Relaxed structures: Pm-3m BaZrO3(100) on Ia-3 Sc2O3(100)

5 cells of BaZrO3(100) on 1 of Sc2O3(100), with [02-1] along [001]; the film is strained by +4.9% and +4.9% in the plane and −2.0% along its normal. The learned potential PET-MAD placed the film on the substrate, for up to three pairs of terminations. DFT then relaxed up to 6 Å on each side of the interface, with the rest of the substrate held and the rest of the film rigid, and the same atoms of each slab alone.

The interface (25 Ba, 171 O, 64 Sc and 25 Zr atoms), relaxed in r2SCAN+rVV10:
285
Lattice="9.8413 0 0 0 9.8413 0 0 0 53.76" pbc="T T F"
O 8.388 6.138 6.78
Sc 9.37 7.322 7.943
Sc 4.569 7.184 7.971
Sc 7.641 4.934 8.158
Sc 2.415 0.118 8.299
O 1.343 8.156 8.492
O 3.66 1.528 8.786
O 8.879 3.501 8.849
O 6.145 6.564 8.763
O 3.496 5.941 8.882
O 8.446 8.693 8.942
O 6.584 0.968 8.978
O 3.908 8.7 8.996
O 6.215 3.91 9.24
O 1.175 1.056 9.397
O 8.749 6.106 9.438
Sc 5.095 0.454 9.992
Sc 7.415 2.397 9.952
Sc 5.031 5.153 10.184
Sc 2.434 7.289 10.173
Sc 7.355 7.495 10.245
Sc 9.763 9.535 10.232
Sc 2.573 2.319 10.281
Sc 9.694 4.529 10.342
O 3.891 3.724 11.125
O 1.097 6.072 11.095
O 5.934 8.697 11.124
O 8.801 1.177 11.157
O 1.532 8.728 11.403
O 3.427 1.044 11.492
O 1.197 3.401 11.453
O 8.313 3.835 11.538
O 6.449 6.015 11.476
O 3.746 6.428 11.546
O 6.106 1.559 11.553
O 8.649 8.365 11.637
Sc 7.33 0.061 12.287
Sc 2.495 4.914 12.274
Sc 4.619 2.433 12.638
Sc 9.478 2.442 12.64
Sc 0.35 7.385 12.637
Sc 5.262 7.389 12.619
Sc 7.369 4.925 12.997
Sc 2.473 9.826 12.975
O 1.17 1.522 13.691
O 6.091 3.399 13.691
O 8.671 6.442 13.691
O 3.75 8.32 13.691
O 8.32 1.066 13.795
O 3.399 3.855 13.795
O 1.522 5.987 13.795
O 6.442 8.775 13.795
O 3.855 1.17 14.146
O 8.775 3.75 14.146
O 5.987 6.091 14.146
O 1.066 8.671 14.146
Sc 0 0.351 15.085
Sc 2.46 2.46 15.085
Sc 7.381 2.46 15.085
Sc 4.921 4.57 15.085
Sc 0 5.272 15.085
Sc 2.46 7.381 15.085
Sc 7.381 7.381 15.085
Sc 4.921 9.49 15.085
O 5.987 1.17 16.024
O 1.066 3.75 16.024
O 3.855 6.091 16.024
O 8.775 8.671 16.024
O 1.522 1.066 16.375
O 6.442 3.855 16.375
O 8.32 5.987 16.375
O 3.399 8.775 16.375
O 8.671 1.522 16.479
O 3.75 3.399 16.479
O 1.17 6.442 16.479
O 6.091 8.32 16.479
Sc 7.381 0 17.194
Sc 2.46 4.921 17.194
Sc 0.351 2.46 17.545
Sc 5.272 2.46 17.545
Sc 4.57 7.381 17.545
Sc 9.49 7.381 17.545
Sc 2.46 0 17.897
Sc 7.381 4.921 17.897
O 3.75 1.522 18.611
O 8.671 3.399 18.611
O 6.091 6.442 18.611
O 1.17 8.32 18.611
O 6.442 1.066 18.716
O 1.522 3.855 18.716
O 3.399 5.987 18.716
O 8.32 8.775 18.716
O 1.066 1.17 19.067
O 5.987 3.75 19.067
O 8.775 6.091 19.067
O 3.855 8.671 19.067
Sc 4.921 0.351 20.006
Sc 2.46 2.46 20.006
Sc 7.381 2.46 20.006
Sc 0 4.57 20.006
Sc 4.921 5.272 20.006
Sc 2.46 7.381 20.006
Sc 7.381 7.381 20.006
Sc 0 9.49 20.006
O 8.775 1.17 20.945
O 3.855 3.75 20.945
O 1.066 6.091 20.945
O 5.987 8.671 20.945
O 3.399 1.066 21.296
O 8.32 3.855 21.296
O 6.442 5.987 21.296
O 1.522 8.775 21.296
O 6.091 1.522 21.4
O 1.17 3.399 21.4
O 3.75 6.442 21.4
O 8.671 8.32 21.4
Sc 7.385 0.023 22.124
Sc 2.477 4.905 22.115
Sc 9.505 2.449 22.451
Sc 4.574 2.46 22.47
Sc 0.345 7.413 22.462
Sc 5.254 7.372 22.467
Sc 7.358 4.934 22.805
Sc 2.475 9.838 22.813
O 1.225 1.53 23.538
O 6.082 3.451 23.454
O 8.37 1.072 23.604
O 3.398 3.804 23.617
O 1.493 6.001 23.598
O 3.726 8.292 23.553
O 6.406 8.772 23.646
O 8.648 6.455 23.652
O 8.769 3.768 23.912
O 1.053 8.708 23.933
O 3.902 1.123 24.009
O 6.002 6.131 23.992
Sc 0.068 5.224 24.753
Sc 0.056 0.394 24.927
Sc 2.538 2.413 24.923
Sc 7.393 2.523 24.867
Sc 4.943 4.604 24.946
Sc 7.336 7.519 24.881
Sc 2.404 7.449 24.957
Sc 4.845 9.384 25.002
O 1.112 3.726 25.64
O 3.604 6.007 25.617
O 8.717 8.773 25.627
O 6.107 1.024 25.693
O 6.439 3.735 26.121
O 3.239 8.858 26.163
O 1.524 1.063 26.334
O 8.666 1.735 26.335
O 3.815 3.459 26.313
O 0.749 6.354 26.334
O 6.154 8.273 26.47
Sc 2.283 5.016 26.737
Sc 7.532 0.034 26.796
Sc 5.233 2.23 27.104
Sc 0.59 2.59 27.352
Zr 2.587 9.653 27.906
O 3.788 1.367 28.128
O 9.085 4.289 28.239
O 2.112 3.494 28.29
Zr 0.101 6.63 28.438
O 6.813 0.828 28.459
O 2.467 5.928 28.535
O 8.084 7.445 28.489
Zr 5.904 7.824 28.588
O 1.014 8.408 28.59
Zr 7.858 2.712 28.69
O 5.751 3.313 28.774
O 4.119 8.684 28.82
O 9.6 1.637 28.909
Zr 3.958 4.403 28.864
O 5.243 6.035 28.98
Ba 4.896 1.169 30.523
O 0.115 6.28 30.483
Ba 9.071 9.406 30.476
O 2.213 0.369 30.615
O 7.845 2.779 30.648
O 6.264 8.304 30.556
Ba 1.007 3.387 30.709
O 3.704 4.056 30.703
Ba 2.908 7.378 30.725
Ba 7.143 5.442 30.811
Zr 2.055 0.495 32.588
O 7.01 0.454 32.644
O 0.066 1.427 32.578
O 5.043 6.286 32.581
O 1.048 8.284 32.648
Zr 6.025 8.333 32.635
Zr 7.935 2.397 32.685
O 5.982 3.414 32.739
Zr 4.064 4.362 32.719
O 8.964 4.38 32.717
O 2.071 5.377 32.719
Zr 0.121 6.364 32.671
O 7.993 7.268 32.702
O 4.124 9.235 32.651
O 3.025 2.369 32.78
O 2.074 0.427 34.706
Ba 5.026 1.411 34.706
O 7.979 2.395 34.706
Ba 1.09 3.379 34.706
O 4.042 4.364 34.706
Ba 6.995 5.348 34.706
O 0.106 6.332 34.706
Ba 3.058 7.316 34.706
O 6.01 8.3 34.706
Ba 8.963 9.284 34.706
Zr 2.074 0.427 36.761
O 6.995 0.427 36.761
O 0.106 1.411 36.761
O 3.058 2.395 36.761
Zr 7.979 2.395 36.761
O 6.01 3.379 36.761
Zr 4.042 4.364 36.761
O 8.963 4.364 36.761
O 2.074 5.348 36.761
Zr 0.106 6.332 36.761
O 5.026 6.332 36.761
O 7.979 7.316 36.761
O 1.09 8.3 36.761
Zr 6.01 8.3 36.761
O 4.042 9.284 36.761
O 2.074 0.427 38.816
Ba 5.026 1.411 38.816
O 7.979 2.395 38.816
Ba 1.09 3.379 38.816
O 4.042 4.364 38.816
Ba 6.995 5.348 38.816
O 0.106 6.332 38.816
Ba 3.058 7.316 38.816
O 6.01 8.3 38.816
Ba 8.963 9.284 38.816
Zr 2.074 0.427 40.871
O 6.995 0.427 40.871
O 0.106 1.411 40.871
O 3.058 2.395 40.871
Zr 7.979 2.395 40.871
O 6.01 3.379 40.871
Zr 4.042 4.364 40.871
O 8.963 4.364 40.871
O 2.074 5.348 40.871
Zr 0.106 6.332 40.871
O 5.026 6.332 40.871
O 7.979 7.316 40.871
O 1.09 8.3 40.871
Zr 6.01 8.3 40.871
O 4.042 9.284 40.871
O 1.996 0.497 42.913
Ba 5.109 1.342 42.875
O 7.901 2.466 42.913
Ba 1.172 3.311 42.875
O 3.964 4.434 42.913
Ba 7.077 5.279 42.875
O 0.028 6.402 42.913
Ba 3.14 7.247 42.875
O 5.933 8.37 42.913
Ba 9.045 9.215 42.875
Zr 2.169 0.334 45.011
O 7.024 0.428 44.981
O 0.081 1.428 44.962
Zr 8.074 2.303 45.011
O 3.088 2.397 44.981
O 5.986 3.396 44.962
Zr 4.138 4.271 45.011
O 8.992 4.365 44.981
O 2.049 5.364 44.962
Zr 0.201 6.239 45.011
O 5.056 6.333 44.981
O 7.954 7.333 44.962
Zr 6.106 8.207 45.011
O 1.119 8.301 44.981
O 4.017 9.301 44.962
Ba 5.26 1.228 46.801
Ba 1.323 3.196 46.801
Ba 7.228 5.165 46.801
Ba 3.291 7.133 46.801
Ba 9.196 9.101 46.801
O 1.874 0.575 46.981
O 7.779 2.543 46.981
O 3.843 4.511 46.981
O 9.747 6.48 46.981
O 5.811 8.448 46.981

The strained slab of Pm-3m BaZrO3(100) alone (25 Ba, 75 O and 25 Zr atoms), relaxed in r2SCAN+rVV10:
125
Lattice="9.8413 0 0 0 9.8413 0 0 0 32" pbc="T T F"
O 6.98 0.335 6.844
O 0.182 1.349 6.845
O 3.043 2.303 6.844
O 6.087 3.318 6.845
O 8.948 4.271 6.844
O 2.151 5.286 6.845
O 5.011 6.24 6.844
O 8.055 7.254 6.845
O 1.075 8.208 6.845
O 4.119 9.222 6.845
Zr 2.04 0.541 6.854
Zr 7.945 2.51 6.854
Zr 4.009 4.478 6.854
Zr 0.072 6.446 6.854
Zr 5.977 8.415 6.854
Ba 5.001 1.499 8.672
Ba 1.064 3.467 8.672
Ba 6.969 5.436 8.672
Ba 3.033 7.404 8.672
Ba 8.937 9.372 8.672
O 2.109 0.339 8.78
O 8.014 2.308 8.78
O 4.077 4.276 8.78
O 0.141 6.244 8.78
O 6.046 8.213 8.78
O 6.988 0.383 10.853
Zr 2.048 0.511 10.858
O 0.148 1.381 10.853
O 3.051 2.351 10.853
Zr 7.953 2.479 10.858
O 6.052 3.349 10.853
O 8.956 4.319 10.853
Zr 4.016 4.447 10.858
O 2.116 5.317 10.853
O 5.02 6.287 10.853
Zr 0.08 6.416 10.858
O 8.021 7.285 10.853
O 1.083 8.256 10.853
Zr 5.985 8.384 10.858
O 4.084 9.254 10.853
O 2.083 0.416 12.886
Ba 5.036 1.4 12.886
O 7.988 2.384 12.886
Ba 1.099 3.368 12.886
O 4.052 4.352 12.886
Ba 7.004 5.337 12.886
O 0.115 6.321 12.886
Ba 3.067 7.305 12.886
O 6.02 8.289 12.886
Ba 8.972 9.273 12.886
Zr 2.083 0.416 14.941
O 7.004 0.416 14.941
O 0.115 1.4 14.941
O 3.067 2.384 14.941
Zr 7.988 2.384 14.941
O 6.02 3.368 14.941
Zr 4.052 4.352 14.941
O 8.972 4.352 14.941
O 2.083 5.337 14.941
Zr 0.115 6.321 14.941
O 5.036 6.321 14.941
O 7.988 7.305 14.941
O 1.099 8.289 14.941
Zr 6.02 8.289 14.941
O 4.052 9.273 14.941
O 2.083 0.416 16.996
Ba 5.036 1.4 16.996
O 7.988 2.384 16.996
Ba 1.099 3.368 16.996
O 4.052 4.352 16.996
Ba 7.004 5.337 16.996
O 0.115 6.321 16.996
Ba 3.067 7.305 16.996
O 6.02 8.289 16.996
Ba 8.972 9.273 16.996
Zr 2.083 0.416 19.051
O 7.004 0.416 19.051
O 0.115 1.4 19.051
O 3.067 2.384 19.051
Zr 7.988 2.384 19.051
O 6.02 3.368 19.051
Zr 4.052 4.352 19.051
O 8.972 4.352 19.051
O 2.083 5.337 19.051
Zr 0.115 6.321 19.051
O 5.036 6.321 19.051
O 7.988 7.305 19.051
O 1.099 8.289 19.051
Zr 6.02 8.289 19.051
O 4.052 9.273 19.051
O 2.006 0.486 21.092
Ba 5.118 1.331 21.055
O 7.91 2.454 21.092
Ba 1.181 3.299 21.055
O 3.974 4.423 21.092
Ba 7.086 5.268 21.055
O 0.037 6.391 21.092
Ba 3.15 7.236 21.055
O 5.942 8.359 21.092
Ba 9.055 9.204 21.055
O 0.09 1.417 23.141
O 5.995 3.385 23.141
O 2.058 5.353 23.141
O 7.963 7.321 23.141
O 4.027 9.29 23.141
Zr 2.179 0.323 23.19
O 7.034 0.417 23.161
Zr 8.084 2.291 23.19
O 3.097 2.385 23.161
Zr 4.147 4.26 23.19
O 9.002 4.354 23.161
Zr 0.211 6.228 23.19
O 5.065 6.322 23.161
Zr 6.115 8.196 23.19
O 1.129 8.29 23.161
Ba 5.269 1.217 24.98
Ba 1.332 3.185 24.98
Ba 7.237 5.153 24.98
Ba 3.301 7.122 24.98
Ba 9.205 9.09 24.98
O 1.884 0.564 25.161
O 7.788 2.532 25.161
O 3.852 4.5 25.161
O 9.757 6.469 25.161
O 5.82 8.437 25.161

The interface (25 Ba, 171 O, 64 Sc and 25 Zr atoms), relaxed in r2SCAN+rVV10:
285
Lattice="9.8413 0 0 0 9.8413 0 0 0 53.76" pbc="T T F"
O 6.272 3.726 6.794
O 8.486 6.121 6.792
Sc 7.379 4.925 7.909
Sc 5.436 2.523 7.952
Sc 9.33 7.316 7.956
Sc 2.461 0.001 8.362
O 3.631 1.706 8.641
O 1.294 8.139 8.639
O 6.395 1.089 8.942
O 8.736 3.509 8.948
O 6.023 6.335 8.947
O 8.369 8.752 8.943
O 1.22 0.989 9.448
O 3.703 8.853 9.449
O 6.046 3.674 9.464
O 8.712 6.167 9.464
Sc 7.507 2.391 10.115
Sc 7.256 7.45 10.116
Sc 5.036 0.363 10.22
Sc 9.727 9.479 10.221
Sc 2.496 2.328 10.314
Sc 9.573 4.614 10.335
Sc 5.191 5.227 10.336
Sc 2.428 7.515 10.316
O 3.816 3.744 11.14
O 1.106 6.099 11.14
O 8.817 1.152 11.198
O 5.946 8.691 11.199
O 1.144 3.413 11.45
O 3.425 1.072 11.521
O 3.778 6.429 11.45
O 1.496 8.77 11.521
O 6.117 1.499 11.649
O 8.262 3.804 11.602
O 6.502 6.04 11.601
O 8.647 8.345 11.649
Sc 2.46 4.919 12.267
Sc 7.38 0 12.353
Sc 9.483 2.446 12.683
Sc 4.604 2.463 12.678
Sc 0.318 7.379 12.678
Sc 5.28 7.397 12.683
Sc 2.46 0 13.052
Sc 7.38 4.921 13.084
O 1.17 1.522 13.743
O 6.091 3.399 13.743
O 8.671 6.442 13.743
O 3.75 8.32 13.743
O 8.32 1.066 13.847
O 3.399 3.855 13.847
O 1.522 5.987 13.847
O 6.442 8.775 13.847
O 3.855 1.17 14.199
O 8.775 3.75 14.199
O 5.987 6.091 14.199
O 1.066 8.671 14.199
Sc 0 0.351 15.137
Sc 2.46 2.46 15.137
Sc 7.381 2.46 15.137
Sc 4.921 4.57 15.137
Sc 0 5.272 15.137
Sc 2.46 7.381 15.137
Sc 7.381 7.381 15.137
Sc 4.921 9.49 15.137
O 5.987 1.17 16.076
O 1.066 3.75 16.076
O 3.855 6.091 16.076
O 8.775 8.671 16.076
O 1.522 1.066 16.427
O 6.442 3.855 16.427
O 8.32 5.987 16.427
O 3.399 8.775 16.427
O 8.671 1.522 16.532
O 3.75 3.399 16.532
O 1.17 6.442 16.532
O 6.091 8.32 16.532
Sc 7.381 0 17.247
Sc 2.46 4.921 17.247
Sc 0.351 2.46 17.598
Sc 5.272 2.46 17.598
Sc 4.57 7.381 17.598
Sc 9.49 7.381 17.598
Sc 2.46 0 17.949
Sc 7.381 4.921 17.949
O 3.75 1.522 18.664
O 8.671 3.399 18.664
O 6.091 6.442 18.664
O 1.17 8.32 18.664
O 6.442 1.066 18.768
O 1.522 3.855 18.768
O 3.399 5.987 18.768
O 8.32 8.775 18.768
O 1.066 1.17 19.119
O 5.987 3.75 19.119
O 8.775 6.091 19.119
O 3.855 8.671 19.119
Sc 4.921 0.351 20.058
Sc 2.46 2.46 20.058
Sc 7.381 2.46 20.058
Sc 0 4.57 20.058
Sc 4.921 5.272 20.058
Sc 2.46 7.381 20.058
Sc 7.381 7.381 20.058
Sc 0 9.49 20.058
O 8.775 1.17 20.997
O 3.855 3.75 20.997
O 1.066 6.091 20.997
O 5.987 8.671 20.997
O 3.399 1.066 21.348
O 8.32 3.855 21.348
O 6.442 5.987 21.348
O 1.522 8.775 21.348
O 6.091 1.522 21.452
O 1.17 3.399 21.452
O 3.75 6.442 21.452
O 8.671 8.32 21.452
Sc 2.482 4.912 22.169
Sc 7.373 9.838 22.168
Sc 9.522 2.446 22.498
Sc 4.587 2.468 22.521
Sc 0.349 7.392 22.515
Sc 5.229 7.368 22.544
Sc 2.473 9.823 22.832
Sc 7.36 4.915 22.886
O 1.198 1.483 23.532
O 3.411 3.812 23.613
O 3.702 8.309 23.634
O 8.354 1.072 23.669
O 6.109 3.419 23.716
O 1.504 6.016 23.65
O 8.665 6.403 23.691
O 6.397 8.765 23.709
O 3.92 1.101 23.958
O 8.757 3.739 24.008
O 6.009 6.104 24.026
O 1.042 8.701 23.982
Sc 0.128 5.185 24.823
Sc 2.598 2.358 24.916
Sc 7.45 2.353 24.878
Sc 7.358 7.471 24.892
Sc 0.141 0.388 25.027
Sc 4.886 4.605 25.046
Sc 4.816 9.48 25.042
Sc 2.32 7.528 25.078
O 3.607 6.096 25.547
O 1.171 3.683 25.635
O 8.717 8.761 25.617
O 6.124 1.056 25.669
O 3.785 3.287 26.226
O 1.698 0.988 26.258
O 8.712 1.67 26.439
O 0.858 6.292 26.377
O 3.446 8.683 26.383
O 6.269 8.076 26.589
Sc 7.451 0.009 26.675
Sc 2.446 4.882 26.717
O 5.419 4.958 26.957
Sc 4.529 6.899 27.33
Sc 0.905 2.529 27.41
O 2.867 6.213 28.217
O 2.283 3.691 28.317
O 9.288 3.843 28.274
Zr 4.572 3.543 28.377
Zr 2.901 9.731 28.376
O 3.951 1.586 28.487
Zr 0.659 6.558 28.548
O 7.476 0.149 28.626
Zr 8.303 2.168 28.718
O 1.299 8.373 28.675
O 6.432 2.925 28.806
O 8.547 7.062 28.818
O 4.553 8.641 28.779
O 0.47 1.322 28.89
Zr 6.725 7.939 28.895
O 5.678 6.311 29.093
O 4.397 3.923 30.474
O 0.829 5.995 30.506
O 2.72 0.067 30.55
Ba 7.473 4.947 30.566
Ba 9.58 9.234 30.645
Ba 5.456 1.008 30.679
O 8.408 2.186 30.688
Ba 1.592 3.083 30.731
Ba 3.571 6.909 30.719
O 6.808 8.431 30.774
Zr 2.586 0.08 32.62
O 0.673 1.108 32.638
Zr 4.52 3.994 32.614
Zr 0.577 6.032 32.642
O 5.616 6.058 32.555
O 3.623 2.095 32.681
Zr 8.43 2.068 32.717
O 6.529 3.108 32.681
O 9.522 4.131 32.664
O 2.656 5.031 32.699
O 8.546 6.987 32.67
Zr 6.517 7.947 32.709
O 1.627 8.027 32.668
O 4.605 8.939 32.7
O 7.565 0.215 32.833
O 2.626 0.142 34.709
Ba 5.578 1.126 34.709
O 8.531 2.111 34.709
Ba 1.642 3.095 34.709
O 4.594 4.079 34.709
Ba 7.547 5.063 34.709
O 0.658 6.047 34.709
Ba 3.61 7.031 34.709
O 6.562 8.015 34.709
Ba 9.515 8.999 34.709
Zr 2.626 0.142 36.764
O 7.547 0.142 36.764
O 0.658 1.126 36.764
O 3.61 2.111 36.764
Zr 8.531 2.111 36.764
O 6.562 3.095 36.764
Zr 4.594 4.079 36.764
O 9.515 4.079 36.764
O 2.626 5.063 36.764
Zr 0.658 6.047 36.764
O 5.578 6.047 36.764
O 8.531 7.031 36.764
O 1.642 8.015 36.764
Zr 6.562 8.015 36.764
O 4.594 8.999 36.764
O 2.626 0.142 38.819
Ba 5.578 1.126 38.819
O 8.531 2.111 38.819
Ba 1.642 3.095 38.819
O 4.594 4.079 38.819
Ba 7.547 5.063 38.819
O 0.658 6.047 38.819
Ba 3.61 7.031 38.819
O 6.562 8.015 38.819
Ba 9.515 8.999 38.819
Zr 2.626 0.142 40.874
O 7.547 0.142 40.874
O 0.658 1.126 40.874
O 3.61 2.111 40.874
Zr 8.531 2.111 40.874
O 6.562 3.095 40.874
Zr 4.594 4.079 40.874
O 9.515 4.079 40.874
O 2.626 5.063 40.874
Zr 0.658 6.047 40.874
O 5.578 6.047 40.874
O 8.531 7.031 40.874
O 1.642 8.015 40.874
Zr 6.562 8.015 40.874
O 4.594 8.999 40.874
O 2.548 0.212 42.915
Ba 5.661 1.057 42.878
O 8.453 2.181 42.915
Ba 1.724 3.026 42.878
O 4.517 4.149 42.915
Ba 7.629 4.994 42.878
O 0.58 6.117 42.915
Ba 3.692 6.962 42.878
O 6.485 8.085 42.915
Ba 9.597 8.931 42.878
Zr 2.722 0.05 45.013
O 7.576 0.143 44.984
O 0.633 1.143 44.964
Zr 8.626 2.018 45.013
O 3.64 2.112 44.984
O 6.538 3.111 44.964
Zr 4.69 3.986 45.013
O 9.544 4.08 44.984
O 2.601 5.08 44.964
Zr 0.753 5.954 45.013
O 5.608 6.048 44.984
O 8.506 7.048 44.964
Zr 6.658 7.923 45.013
O 1.671 8.017 44.984
O 4.569 9.016 44.964
Ba 5.811 0.943 46.803
Ba 1.875 2.912 46.803
Ba 7.78 4.88 46.803
Ba 3.843 6.848 46.803
Ba 9.748 8.816 46.803
O 2.426 0.29 46.984
O 8.331 2.258 46.984
O 4.394 4.227 46.984
O 0.458 6.195 46.984
O 6.363 8.163 46.984
